Relaxed structures from a DFT study of these cases:
- HfCl4 adsorbed on a full inhibitor layer of 3-hexyne (bound by hexyne → C6H9* + ½ H2; 3.2 per nm²) on bare Ru(0001)
- the reaction HfCl4 → HfCl3* + Cl* at a full inhibitor layer of 3-hexyne (bound by hexyne → C6H9* + ½ H2; 3.2 per nm²) on bare Ru(0001)
- HfCl4 adsorbed on a full inhibitor layer of 3-hexyne (bound by hexyne → C6H9* + ½ H2; 3.2 per nm²), less one molecule per cell, on bare Ru(0001)
- the reaction HfCl4 → HfCl3* + Cl* at a full inhibitor layer of 3-hexyne (bound by hexyne → C6H9* + ½ H2; 3.2 per nm²), less one molecule per cell, on bare Ru(0001)

They can include metastable forms and reference structures, such as a clean host or a free molecule. Learned potentials proposed many of the starting structures, and made any amorphous part.

A slab (C30Cl4H45HfRu100), relaxed in r2SCAN+rVV10 with the first 50 atoms held:
180
Lattice="13.485 0 0 -6.7425 11.6784 0 0 0 27.5" pbc="T T F"
Ru 0 1.557 6
Ru 2.697 1.557 6
Ru 5.394 1.557 6
Ru 8.091 1.557 6
Ru 10.788 1.557 6
Ru -1.349 3.893 6
Ru 1.348 3.893 6
Ru 4.045 3.893 6
Ru 6.742 3.893 6
Ru 9.439 3.893 6
Ru -2.697 6.229 6
Ru 0 6.229 6
Ru 2.697 6.229 6
Ru 5.394 6.229 6
Ru 8.091 6.229 6
Ru -4.046 8.564 6
Ru -1.349 8.564 6
Ru 1.348 8.564 6
Ru 4.045 8.564 6
Ru 6.742 8.564 6
Ru -5.394 10.9 6
Ru -2.697 10.9 6
Ru 0 10.9 6
Ru 2.697 10.9 6
Ru 5.394 10.9 6
Ru 1.348 0.779 8.126
Ru 4.045 0.779 8.126
Ru 6.742 0.779 8.126
Ru 9.439 0.779 8.126
Ru 12.136 0.779 8.126
Ru 0 3.114 8.126
Ru 2.697 3.114 8.126
Ru 5.394 3.114 8.126
Ru 8.091 3.114 8.126
Ru 10.788 3.114 8.126
Ru -1.349 5.45 8.126
Ru 1.348 5.45 8.126
Ru 4.045 5.45 8.126
Ru 6.742 5.45 8.126
Ru 9.439 5.45 8.126
Ru -2.697 7.786 8.126
Ru 0 7.786 8.126
Ru 2.697 7.786 8.126
Ru 5.394 7.786 8.126
Ru 8.091 7.786 8.126
Ru -4.046 10.121 8.126
Ru -1.349 10.121 8.126
Ru 1.348 10.121 8.126
Ru 4.045 10.121 8.126
Ru 6.742 10.121 8.126
Ru -0.008 1.551 10.236
Ru 10.79 1.557 10.233
Ru -1.358 3.889 10.24
Ru 1.337 3.903 10.199
Ru 4.043 3.879 10.217
Ru 9.436 3.907 10.238
Ru 0 6.241 10.245
Ru 2.703 6.208 10.228
Ru -4.047 8.56 10.213
Ru -1.34 8.573 10.23
Ru 1.354 8.572 10.236
Ru 4.037 8.561 10.236
Ru -2.699 10.898 10.248
Ru 0.013 10.912 10.245
Ru 5.394 10.892 10.246
Ru 2.698 1.568 10.251
Ru 5.41 1.578 10.26
Ru 8.099 1.56 10.254
Ru 6.737 3.878 10.253
Ru -2.695 6.244 10.263
Ru 5.388 6.209 10.27
Ru 8.096 6.235 10.266
Ru 6.74 8.57 10.253
Ru -5.387 10.882 10.251
Ru 2.699 10.918 10.25
Ru 1.36 0.757 12.272
Ru 4.007 0.753 12.283
Ru 2.694 3.066 12.309
Ru 1.322 5.445 12.263
Ru -1.313 5.474 12.287
Ru 6.745 5.482 12.305
Ru 2.648 7.723 12.336
Ru -2.634 7.764 12.341
Ru -0.009 7.779 12.342
Ru 5.433 7.775 12.29
Ru -1.342 10.128 12.266
Ru 6.725 10.147 12.288
Ru 6.789 0.736 12.392
Ru 12.166 0.718 12.368
Ru 9.483 0.818 12.365
Ru 0.027 3.146 12.368
Ru 8.089 3.144 12.351
Ru 10.742 3.186 12.354
Ru 4.02 5.502 12.376
Ru 9.48 5.511 12.358
Ru 8.005 7.751 12.387
Ru -4.031 10.145 12.363
Ru 4.064 10.098 12.398
Ru 1.316 10.15 12.351
Ru 5.411 3.104 12.69
C -1.322 2.334 13.765
C -4.125 8.518 13.794
C 2.666 9.139 13.813
C 10.933 1.649 13.872
C -3.935 7.122 13.929
C 1.329 8.674 13.896
C 4.12 4.12 13.98
C 6.524 2.07 14.077
C 3.626 2.83 14.069
C 7.11 3.326 14.128
C -0.315 3.02 14.514
C 3.759 9.691 14.543
C -4.09 9.781 14.495
H 5.374 0.378 14.598
C 6.38 0.791 14.62
C 4.054 5.406 14.567
H 5.088 7.973 14.666
H 7.266 10.037 14.681
H -1.391 4.882 14.752
H 1.943 5.392 14.936
H 4.985 5.873 14.87
H -1.42 8.228 14.917
H -0.868 9.896 14.937
H 0.435 2.39 14.988
H 7.379 5.265 14.985
H -3.151 9.991 15.01
H 3.478 0.961 15.104
H 3.525 10.601 15.083
H 9.613 0.631 15.204
H 9.558 5.409 15.215
C -5.302 10.311 15.219
C 10.452 1.318 15.266
C 3.373 2.032 15.316
C -0.716 4.225 15.316
C 7.082 4.26 15.309
C -3.716 6.478 15.283
C 0.705 8.443 15.269
C 4.719 8.801 15.29
H -5.28 11.403 15.286
C 2.862 5.753 15.412
C -0.735 8.919 15.412
H 2.306 2.161 15.537
H -2.643 6.547 15.496
H 2.775 6.83 15.533
H 0.739 7.373 15.491
H 1.071 11.075 15.468
H 0.142 4.814 15.638
H 5.586 9.362 15.635
H 5.371 11.654 15.624
H 10.051 2.235 15.707
H 6.051 4.341 15.658
C 7.228 0.272 15.755
H 1.339 8.936 16.018
H 7.917 1.035 16.107
C 11.547 0.74 16.161
H 8.985 3.729 16.23
H -1.293 3.919 16.216
H 7.925 7.168 16.21
H 4.243 8.351 16.172
H -5.389 9.911 16.239
H 5.25 2.258 16.388
H 2.923 5.302 16.413
C 8.995 7.116 16.431
H 12.254 1.509 16.474
C 4.185 2.415 16.549
C 7.933 3.827 16.496
H -1.017 9.007 16.464
H -4.137 8.131 16.615
H -0.152 11.658 16.594
H 4.033 3.463 16.81
H 7.594 2.871 16.899
H 11.116 0.293 17.061
H 7.857 4.566 17.295
H 9.134 6.541 17.348
H 3.877 1.81 17.405
Cl -0.763 6.499 18.01
Cl 1.037 3.07 18.092
Cl 10.71 3.294 18.63
Hf -0.733 4.348 18.852
Cl -0.4 4.577 21.114

A slab (C30Cl4H45HfRu100), relaxed in r2SCAN+rVV10 with the first 50 atoms held:
180
Lattice="13.485 0 0 -6.7425 11.6784 0 0 0 27.5" pbc="T T F"
Ru 0 1.557 6
Ru 2.697 1.557 6
Ru 5.394 1.557 6
Ru 8.091 1.557 6
Ru 10.788 1.557 6
Ru -1.349 3.893 6
Ru 1.348 3.893 6
Ru 4.045 3.893 6
Ru 6.742 3.893 6
Ru 9.439 3.893 6
Ru -2.697 6.229 6
Ru 0 6.229 6
Ru 2.697 6.229 6
Ru 5.394 6.229 6
Ru 8.091 6.229 6
Ru -4.046 8.564 6
Ru -1.349 8.564 6
Ru 1.348 8.564 6
Ru 4.045 8.564 6
Ru 6.742 8.564 6
Ru -5.394 10.9 6
Ru -2.697 10.9 6
Ru 0 10.9 6
Ru 2.697 10.9 6
Ru 5.394 10.9 6
Ru 1.348 0.779 8.126
Ru 4.045 0.779 8.126
Ru 6.742 0.779 8.126
Ru 9.439 0.779 8.126
Ru 12.136 0.779 8.126
Ru 0 3.114 8.126
Ru 2.697 3.114 8.126
Ru 5.394 3.114 8.126
Ru 8.091 3.114 8.126
Ru 10.788 3.114 8.126
Ru -1.349 5.45 8.126
Ru 1.348 5.45 8.126
Ru 4.045 5.45 8.126
Ru 6.742 5.45 8.126
Ru 9.439 5.45 8.126
Ru -2.697 7.786 8.126
Ru 0 7.786 8.126
Ru 2.697 7.786 8.126
Ru 5.394 7.786 8.126
Ru 8.091 7.786 8.126
Ru -4.046 10.121 8.126
Ru -1.349 10.121 8.126
Ru 1.348 10.121 8.126
Ru 4.045 10.121 8.126
Ru 6.742 10.121 8.126
Ru -0.011 1.551 10.241
Ru 8.094 1.559 10.249
Ru 10.791 1.559 10.232
Ru -1.353 3.888 10.238
Ru 1.34 3.901 10.203
Ru 4.044 3.877 10.225
Ru 9.438 3.907 10.233
Ru 0.001 6.239 10.247
Ru 2.701 6.209 10.236
Ru -4.045 8.559 10.213
Ru -1.339 8.571 10.233
Ru 1.357 8.569 10.236
Ru 4.039 8.56 10.235
Ru -2.701 10.897 10.248
Ru 0.01 10.908 10.235
Ru 2.698 10.918 10.248
Ru 5.396 10.893 10.243
Ru 2.701 1.569 10.254
Ru 5.407 1.575 10.255
Ru 6.731 3.879 10.252
Ru -2.694 6.243 10.262
Ru 5.386 6.208 10.269
Ru 8.097 6.236 10.268
Ru 6.742 8.571 10.253
Ru -5.387 10.882 10.253
Ru 4.008 0.75 12.28
Ru 1.363 0.756 12.274
Ru 2.693 3.071 12.324
Ru 8.075 3.133 12.33
Ru 10.744 3.201 12.342
Ru 1.324 5.442 12.268
Ru -1.309 5.469 12.288
Ru 6.749 5.483 12.3
Ru 2.662 7.723 12.344
Ru -2.623 7.76 12.345
Ru 0 7.778 12.347
Ru 5.438 7.776 12.288
Ru -1.343 10.125 12.263
Ru 1.314 10.145 12.347
Ru 6.724 10.151 12.29
Ru 6.786 0.731 12.388
Ru 12.15 0.725 12.377
Ru 9.475 0.823 12.353
Ru 0.029 3.141 12.372
Ru 4.036 5.507 12.384
Ru 9.477 5.513 12.361
Ru 8.007 7.751 12.385
Ru -4.032 10.142 12.365
Ru 4.062 10.105 12.393
Ru 5.412 3.114 12.716
C -1.32 2.298 13.781
C -4.098 8.509 13.785
C 2.657 9.187 13.806
C 10.883 1.716 13.862
C -3.943 7.104 13.922
C 1.344 8.653 13.894
C 4.207 4.181 14.035
C 6.483 1.998 14.078
C 3.58 2.946 14.11
C 7.132 3.22 14.131
C -0.3 2.973 14.518
C -4.073 9.765 14.5
C 3.721 9.792 14.541
H 5.342 0.283 14.576
C 6.33 0.736 14.645
C 4.241 5.476 14.588
H 7.283 9.916 14.724
H -1.372 4.827 14.813
H 5.218 5.907 14.797
H 5.067 8.11 14.809
H -1.372 8.144 14.916
H 2.844 1.185 15.034
H 0.457 2.327 14.959
H -0.865 9.824 14.977
H -3.133 9.988 15.006
H 3.451 10.727 15.019
H 9.439 0.782 15.123
H 7.25 5.129 15.073
C 10.278 1.468 15.223
H 9.636 5.389 15.202
H 2.194 5.454 15.215
C -5.294 10.262 15.232
C 3.399 2.082 15.328
C 7.326 4.071 15.35
C -0.654 4.183 15.337
C 9.712 6.474 15.29
C 0.745 8.408 15.276
H -5.335 11.355 15.259
H 2.995 7.011 15.415
C -0.706 8.842 15.429
C 4.688 8.979 15.362
C 3.134 5.937 15.493
H 0.818 7.34 15.499
H 1.069 11.091 15.537
H 9.841 2.415 15.561
H 8.373 3.943 15.649
H 0.22 4.787 15.587
H -2.742 6.668 15.61
H 4.378 1.734 15.67
H 5.546 9.583 15.654
H 11.864 0.126 15.84
C 7.16 0.246 15.806
H 7.733 7.1 15.937
H 1.372 8.925 16.015
H 7.781 1.046 16.207
H 1.782 3.252 16.221
C 11.275 0.946 16.255
H -1.138 3.884 16.288
H 5.383 3.914 16.298
C 8.745 7.007 16.343
H 4.218 8.61 16.283
H -5.337 9.9 16.269
C 2.711 2.763 16.51
C 6.432 3.765 16.545
H 3.347 5.703 16.544
H -0.99 8.896 16.484
H 11.975 1.724 16.559
H -0.239 11.576 16.609
H -4.432 7.995 16.685
H 6.556 2.735 16.884
H 3.354 3.516 16.964
H 10.757 0.589 17.149
H 8.709 6.342 17.209
H 2.478 2.019 17.274
H 6.682 4.425 17.38
Cl 9.909 3.788 18.128
Cl -0.828 6.462 18.075
Cl 0.029 2.848 18.956
Hf -1.573 4.501 19.031
Cl -1.973 4.954 21.248

A slab (C30H45Ru100), relaxed in r2SCAN+rVV10 with the first 50 atoms held:
175
Lattice="13.485 0 0 -6.7425 11.6784 0 0 0 25" pbc="T T F"
Ru 0 1.557 6
Ru 2.697 1.557 6
Ru 5.394 1.557 6
Ru 8.091 1.557 6
Ru 10.788 1.557 6
Ru -1.349 3.893 6
Ru 1.348 3.893 6
Ru 4.045 3.893 6
Ru 6.742 3.893 6
Ru 9.439 3.893 6
Ru -2.697 6.229 6
Ru 0 6.229 6
Ru 2.697 6.229 6
Ru 5.394 6.229 6
Ru 8.091 6.229 6
Ru -4.046 8.564 6
Ru -1.349 8.564 6
Ru 1.348 8.564 6
Ru 4.045 8.564 6
Ru 6.742 8.564 6
Ru -5.394 10.9 6
Ru -2.697 10.9 6
Ru 0 10.9 6
Ru 2.697 10.9 6
Ru 5.394 10.9 6
Ru 1.348 0.779 8.126
Ru 4.045 0.779 8.126
Ru 6.742 0.779 8.126
Ru 9.439 0.779 8.126
Ru 12.136 0.779 8.126
Ru 0 3.114 8.126
Ru 2.697 3.114 8.126
Ru 5.394 3.114 8.126
Ru 8.091 3.114 8.126
Ru 10.788 3.114 8.126
Ru -1.349 5.45 8.126
Ru 1.348 5.45 8.126
Ru 4.045 5.45 8.126
Ru 6.742 5.45 8.126
Ru 9.439 5.45 8.126
Ru -2.697 7.786 8.126
Ru 0 7.786 8.126
Ru 2.697 7.786 8.126
Ru 5.394 7.786 8.126
Ru 8.091 7.786 8.126
Ru -4.046 10.121 8.126
Ru -1.349 10.121 8.126
Ru 1.348 10.121 8.126
Ru 4.045 10.121 8.126
Ru 6.742 10.121 8.126
Ru -0.01 1.55 10.239
Ru 10.791 1.559 10.232
Ru -1.354 3.888 10.237
Ru 1.341 3.902 10.202
Ru 4.043 3.877 10.225
Ru 9.437 3.907 10.23
Ru 0.001 6.241 10.246
Ru 2.701 6.21 10.236
Ru -4.045 8.558 10.213
Ru -1.34 8.571 10.232
Ru 1.357 8.569 10.238
Ru 4.039 8.56 10.235
Ru -2.702 10.897 10.246
Ru 0.012 10.907 10.235
Ru 2.698 10.918 10.249
Ru 5.396 10.895 10.244
Ru 2.702 1.57 10.253
Ru 5.407 1.573 10.254
Ru 8.094 1.559 10.251
Ru 6.73 3.878 10.254
Ru -2.693 6.243 10.262
Ru 5.386 6.209 10.268
Ru 8.097 6.236 10.267
Ru 6.741 8.573 10.253
Ru -5.388 10.881 10.252
Ru 4.006 0.748 12.279
Ru 1.365 0.755 12.274
Ru 2.691 3.074 12.323
Ru 8.073 3.132 12.334
Ru 10.74 3.199 12.34
Ru 1.325 5.444 12.267
Ru -1.308 5.468 12.286
Ru 6.749 5.483 12.299
Ru 2.661 7.724 12.347
Ru -2.621 7.759 12.347
Ru -0.003 7.78 12.346
Ru 5.437 7.776 12.288
Ru -1.343 10.124 12.262
Ru 1.313 10.142 12.35
Ru 6.723 10.152 12.29
Ru 6.784 0.728 12.388
Ru 12.149 0.729 12.384
Ru 9.474 0.823 12.354
Ru 0.03 3.139 12.364
Ru 4.039 5.507 12.385
Ru 9.476 5.51 12.359
Ru 8.003 7.751 12.386
Ru -4.031 10.141 12.367
Ru 4.063 10.109 12.393
Ru 5.411 3.11 12.717
C -1.317 2.31 13.785
C -4.099 8.504 13.785
C 2.663 9.19 13.808
C 10.888 1.727 13.87
C -3.947 7.099 13.916
C 1.351 8.651 13.901
C 4.211 4.183 14.034
C 6.473 1.986 14.08
C 3.573 2.954 14.113
C 7.125 3.205 14.137
C -0.297 2.996 14.509
C -4.072 9.757 14.502
C 3.725 9.801 14.542
H 5.324 0.271 14.574
C 6.315 0.72 14.64
C 4.266 5.48 14.583
H 7.285 9.924 14.711
H -1.384 4.841 14.769
H 5.25 5.897 14.783
H 5.089 8.133 14.808
H -1.329 8.067 14.904
H 2.799 1.211 15.037
H 0.465 2.359 14.953
H -3.132 9.977 15.011
H 3.449 10.735 15.021
H 9.446 0.805 15.143
H 7.246 5.106 15.095
H -0.89 9.755 15.112
C 10.288 1.488 15.236
H 9.63 5.37 15.172
H 2.228 5.479 15.234
C -5.293 10.253 15.234
C 3.372 2.096 15.332
C -0.644 4.231 15.302
C 9.711 6.453 15.276
C 0.775 8.379 15.286
H -5.324 11.345 15.281
C 7.314 4.047 15.365
H 3.045 7.029 15.418
C 4.7 8.997 15.361
H 0.233 4.857 15.477
C 3.175 5.955 15.499
H 0.896 7.313 15.497
C -0.689 8.744 15.476
H 1.055 11.069 15.519
H 9.857 2.439 15.571
H -2.742 6.638 15.594
H 4.342 1.726 15.68
H 8.356 3.909 15.679
H 5.551 9.611 15.652
C 7.149 0.224 15.795
H 11.891 0.162 15.842
H 7.731 7.043 15.956
H 1.392 8.913 16.022
H 7.774 1.021 16.195
H 1.777 3.308 16.207
C 11.288 0.967 16.267
H 5.355 3.893 16.282
H -1.077 3.978 16.282
C 8.751 6.972 16.343
H 4.236 8.624 16.284
H -5.351 9.872 16.263
C 2.688 2.794 16.509
C 6.4 3.74 16.546
H 3.4 5.722 16.548
H -0.968 8.692 16.533
H 11.973 1.753 16.585
H -0.246 11.554 16.602
H -4.439 7.967 16.675
H 6.514 2.708 16.882
H 3.347 3.531 16.969
H 10.771 0.585 17.151
H 8.746 6.312 17.213
H 2.428 2.057 17.272
H 6.636 4.396 17.387

A slab (C30H45Ru100), relaxed in r2SCAN+rVV10 with the first 50 atoms held:
175
Lattice="13.485 0 0 -6.7425 11.6784 0 0 0 25" pbc="T T F"
Ru 0 1.557 6
Ru 2.697 1.557 6
Ru 5.394 1.557 6
Ru 8.091 1.557 6
Ru 10.788 1.557 6
Ru -1.349 3.893 6
Ru 1.348 3.893 6
Ru 4.045 3.893 6
Ru 6.742 3.893 6
Ru 9.439 3.893 6
Ru -2.697 6.229 6
Ru 0 6.229 6
Ru 2.697 6.229 6
Ru 5.394 6.229 6
Ru 8.091 6.229 6
Ru -4.046 8.564 6
Ru -1.349 8.564 6
Ru 1.348 8.564 6
Ru 4.045 8.564 6
Ru 6.742 8.564 6
Ru -5.394 10.9 6
Ru -2.697 10.9 6
Ru 0 10.9 6
Ru 2.697 10.9 6
Ru 5.394 10.9 6
Ru 1.348 0.779 8.126
Ru 4.045 0.779 8.126
Ru 6.742 0.779 8.126
Ru 9.439 0.779 8.126
Ru 12.136 0.779 8.126
Ru 0 3.114 8.126
Ru 2.697 3.114 8.126
Ru 5.394 3.114 8.126
Ru 8.091 3.114 8.126
Ru 10.788 3.114 8.126
Ru -1.349 5.45 8.126
Ru 1.348 5.45 8.126
Ru 4.045 5.45 8.126
Ru 6.742 5.45 8.126
Ru 9.439 5.45 8.126
Ru -2.697 7.786 8.126
Ru 0 7.786 8.126
Ru 2.697 7.786 8.126
Ru 5.394 7.786 8.126
Ru 8.091 7.786 8.126
Ru -4.046 10.121 8.126
Ru -1.349 10.121 8.126
Ru 1.348 10.121 8.126
Ru 4.045 10.121 8.126
Ru 6.742 10.121 8.126
Ru -0.009 1.551 10.238
Ru 10.791 1.558 10.232
Ru -1.356 3.887 10.239
Ru 1.337 3.902 10.201
Ru 4.043 3.878 10.218
Ru 9.435 3.908 10.237
Ru 0 6.241 10.246
Ru 2.702 6.209 10.23
Ru -4.046 8.559 10.212
Ru -1.341 8.573 10.23
Ru 1.355 8.571 10.237
Ru 4.038 8.56 10.235
Ru -2.699 10.898 10.247
Ru 0.013 10.911 10.243
Ru 2.699 10.917 10.25
Ru 5.393 10.895 10.247
Ru 2.699 1.569 10.251
Ru 5.41 1.577 10.259
Ru 8.098 1.56 10.253
Ru 6.735 3.878 10.255
Ru -2.694 6.245 10.263
Ru 5.388 6.21 10.27
Ru 8.096 6.236 10.265
Ru 6.739 8.572 10.252
Ru -5.387 10.881 10.251
Ru 1.36 0.758 12.272
Ru 4.008 0.752 12.281
Ru 2.696 3.067 12.311
Ru 10.743 3.195 12.348
Ru 1.322 5.444 12.264
Ru -1.311 5.471 12.287
Ru 6.748 5.484 12.303
Ru 2.652 7.722 12.34
Ru -2.635 7.764 12.342
Ru -0.005 7.78 12.342
Ru 5.436 7.776 12.288
Ru -1.343 10.127 12.265
Ru 6.725 10.15 12.288
Ru 6.786 0.734 12.393
Ru 12.166 0.722 12.372
Ru 9.477 0.818 12.356
Ru 0.027 3.142 12.374
Ru 8.087 3.141 12.352
Ru 4.027 5.504 12.375
Ru 9.479 5.51 12.355
Ru 8.005 7.753 12.386
Ru -4.028 10.146 12.36
Ru 1.317 10.146 12.353
Ru 4.064 10.099 12.398
Ru 5.417 3.102 12.7
C -1.331 2.348 13.779
C -4.119 8.53 13.793
C 2.669 9.149 13.814
C 10.921 1.669 13.856
C -3.948 7.132 13.926
C 1.338 8.663 13.901
C 4.151 4.139 13.99
C 6.514 2.045 14.086
C 3.619 2.864 14.078
C 7.127 3.288 14.144
C -0.324 3.029 14.528
C 3.759 9.712 14.543
C -4.078 9.791 14.496
H 5.343 0.359 14.588
C 6.352 0.766 14.624
C 4.111 5.426 14.571
H -1.298 4.95 14.732
H 5.102 8.007 14.689
H 7.281 10.019 14.705
H 5.053 5.891 14.843
H -1.373 8.139 14.875
H 0.413 2.385 15.005
H 7.388 5.225 15.008
H 2.016 5.394 15.01
H -3.136 9.996 15.008
H 9.547 0.622 15.1
H 3.44 0.996 15.108
H -0.896 9.818 15.062
H 3.519 10.625 15.075
C 10.348 1.351 15.214
H 9.538 5.413 15.203
C -5.286 10.336 15.216
H -5.286 11.429 15.231
C 3.352 2.068 15.322
C -0.703 4.247 15.331
C 7.092 4.22 15.329
C 9.721 6.486 15.284
C 0.733 8.403 15.278
C 4.726 8.84 15.3
C 2.942 5.791 15.438
C -0.724 8.809 15.443
H 2.286 2.216 15.54
H -2.702 6.578 15.541
H 2.843 6.871 15.512
H 0.815 7.335 15.49
H 1.026 11.032 15.469
H 9.863 2.257 15.583
H 5.588 9.416 15.632
H 6.056 4.3 15.664
H 0.178 4.779 15.693
H 12.02 0.085 15.761
C 7.186 0.229 15.761
H 1.353 8.918 16.024
H 7.877 0.98 16.131
H 7.826 7.163 16.108
C 11.385 0.848 16.216
H -1.316 3.978 16.205
H 4.258 8.402 16.193
H 8.989 3.784 16.33
H -5.35 9.983 16.255
H 5.225 2.24 16.411
C 8.881 7.108 16.393
C 7.92 3.799 16.54
H 3.046 5.393 16.457
H -1.017 8.781 16.497
H 12.033 1.659 16.551
C 4.164 2.434 16.561
H -4.267 8.122 16.606
H -0.205 11.607 16.59
H 4.046 3.488 16.812
H 7.626 2.811 16.895
H 10.897 0.418 17.094
H 8.964 6.525 17.311
H 3.828 1.844 17.417
H 7.75 4.504 17.356

A slab (C30Cl4H45HfRu100), relaxed in r2SCAN+rVV10 with the first 50 atoms held:
180
Lattice="13.485 0 0 -6.7425 11.6784 0 0 0 27.5" pbc="T T F"
Ru 0 1.557 6
Ru 2.697 1.557 6
Ru 5.394 1.557 6
Ru 8.091 1.557 6
Ru 10.788 1.557 6
Ru -1.349 3.893 6
Ru 1.348 3.893 6
Ru 4.045 3.893 6
Ru 6.742 3.893 6
Ru 9.439 3.893 6
Ru -2.697 6.229 6
Ru 0 6.229 6
Ru 2.697 6.229 6
Ru 5.394 6.229 6
Ru 8.091 6.229 6
Ru -4.046 8.564 6
Ru -1.349 8.564 6
Ru 1.348 8.564 6
Ru 4.045 8.564 6
Ru 6.742 8.564 6
Ru -5.394 10.9 6
Ru -2.697 10.9 6
Ru 0 10.9 6
Ru 2.697 10.9 6
Ru 5.394 10.9 6
Ru 1.348 0.779 8.126
Ru 4.045 0.779 8.126
Ru 6.742 0.779 8.126
Ru 9.439 0.779 8.126
Ru 12.136 0.779 8.126
Ru 0 3.114 8.126
Ru 2.697 3.114 8.126
Ru 5.394 3.114 8.126
Ru 8.091 3.114 8.126
Ru 10.788 3.114 8.126
Ru -1.349 5.45 8.126
Ru 1.348 5.45 8.126
Ru 4.045 5.45 8.126
Ru 6.742 5.45 8.126
Ru 9.439 5.45 8.126
Ru -2.697 7.786 8.126
Ru 0 7.786 8.126
Ru 2.697 7.786 8.126
Ru 5.394 7.786 8.126
Ru 8.091 7.786 8.126
Ru -4.046 10.121 8.126
Ru -1.349 10.121 8.126
Ru 1.348 10.121 8.126
Ru 4.045 10.121 8.126
Ru 6.742 10.121 8.126
Ru 2.707 1.578 10.249
Ru 8.09 1.566 10.249
Ru 10.805 1.563 10.245
Ru 1.348 3.907 10.176
Ru 4.053 3.888 10.216
Ru -2.693 6.231 10.23
Ru 0.006 6.241 10.248
Ru 2.703 6.21 10.228
Ru -4.05 8.558 10.233
Ru 1.349 8.57 10.241
Ru 4.039 8.56 10.236
Ru 6.735 8.57 10.225
Ru -5.39 10.879 10.244
Ru 0.011 10.901 10.243
Ru 2.701 10.904 10.25
Ru 5.383 10.898 10.243
Ru -0.007 1.572 10.255
Ru 5.41 1.573 10.255
Ru -1.327 3.888 10.256
Ru 6.737 3.867 10.258
Ru 9.441 3.893 10.251
Ru 5.387 6.217 10.269
Ru 8.106 6.241 10.264
Ru -1.347 8.555 10.251
Ru -2.703 10.897 10.255
Ru 1.363 0.768 12.277
Ru 4.021 0.77 12.274
Ru 9.45 0.793 12.291
Ru 2.7 3.099 12.295
Ru 1.32 5.43 12.267
Ru 9.461 5.44 12.291
Ru -1.324 5.503 12.284
Ru 6.767 5.486 12.287
Ru 2.666 7.716 12.338
Ru 5.454 7.777 12.286
Ru -1.329 10.128 12.259
Ru 6.743 10.129 12.283
Ru 6.77 0.718 12.392
Ru 12.154 0.773 12.43
Ru -0.003 3.142 12.376
Ru 8.093 3.129 12.357
Ru 10.827 3.183 12.354
Ru 4.039 5.513 12.376
Ru 8.083 7.72 12.365
Ru -2.667 7.78 12.39
Ru 0.013 7.766 12.358
Ru 1.32 10.132 12.361
Ru 4.043 10.103 12.382
Ru -4.008 10.187 12.375
Ru 5.432 3.115 12.7
C 2.687 9.163 13.816
C 1.38 8.622 13.92
C -3.58 8.823 13.93
C 11.375 2.01 13.976
C 4.231 4.19 14.007
C -4.251 7.618 14.044
C 6.527 2.017 14.071
C -1.094 2.95 14.098
C 3.597 2.963 14.071
C 7.129 3.261 14.15
Cl -6.598 11.583 14.241
H 9.729 0.763 14.515
C 3.772 9.757 14.528
C 6.401 0.735 14.618
C 4.284 5.471 14.581
H 5.081 8.039 14.645
C -3.403 10.052 14.582
H -2.394 10.461 14.574
H 5.391 0.343 14.68
H -1.381 5.74 14.748
H 5.262 5.905 14.754
H 3.441 1.058 14.972
C 10.388 1.519 14.991
H -1.259 8.094 14.974
H 0.367 4.102 15.112
H 7.27 5.164 15.087
H 9.141 5.766 15.095
H 3.511 10.661 15.068
H 9.713 2.342 15.234
C 4.813 8.93 15.233
C 3.302 2.105 15.259
C -0.673 3.744 15.291
H 2.279 5.4 15.33
C 9.183 6.833 15.326
C 0.871 8.249 15.313
H 2.218 2.18 15.423
C 7.087 4.13 15.377
H 0.984 7.167 15.417
H 5.728 9.501 15.394
H 1.03 10.937 15.421
C -1.538 4.985 15.544
H 3.076 6.961 15.54
H -2.593 4.726 15.557
C 3.231 5.886 15.558
H 7.066 7.211 15.624
C -0.566 8.604 15.646
H -0.747 9.673 15.55
C 7.332 0.221 15.687
H 6.07 4.105 15.774
H -5.188 9.984 15.78
C -4.174 10.373 15.834
H 8.144 0.92 15.861
H -3.372 6.999 15.884
H -4.244 11.44 16.032
H 11.78 0.235 16.087
H 1.544 8.702 16.054
H 9.079 3.881 16.249
C 7.989 7.211 16.206
H 4.46 8.575 16.211
C 10.955 0.92 16.271
H 5.123 2.256 16.433
C 8.031 3.739 16.511
H -1.307 5.528 16.481
H 6.791 0.091 16.631
C 4.049 2.409 16.551
H 3.516 5.613 16.581
H 8.11 8.203 16.632
H -0.79 8.313 16.676
H -3.674 9.911 16.695
H 10.182 0.404 16.846
H 7.892 2.699 16.809
H 11.306 1.713 16.938
H 3.882 3.438 16.873
H 7.885 6.506 17.032
H 3.698 1.751 17.349
Hf -0.402 3.39 17.409
H 7.829 4.355 17.389
Cl 0.651 1.363 17.818
Cl 1.089 5.042 18.085
Cl 11.143 3.674 18.678
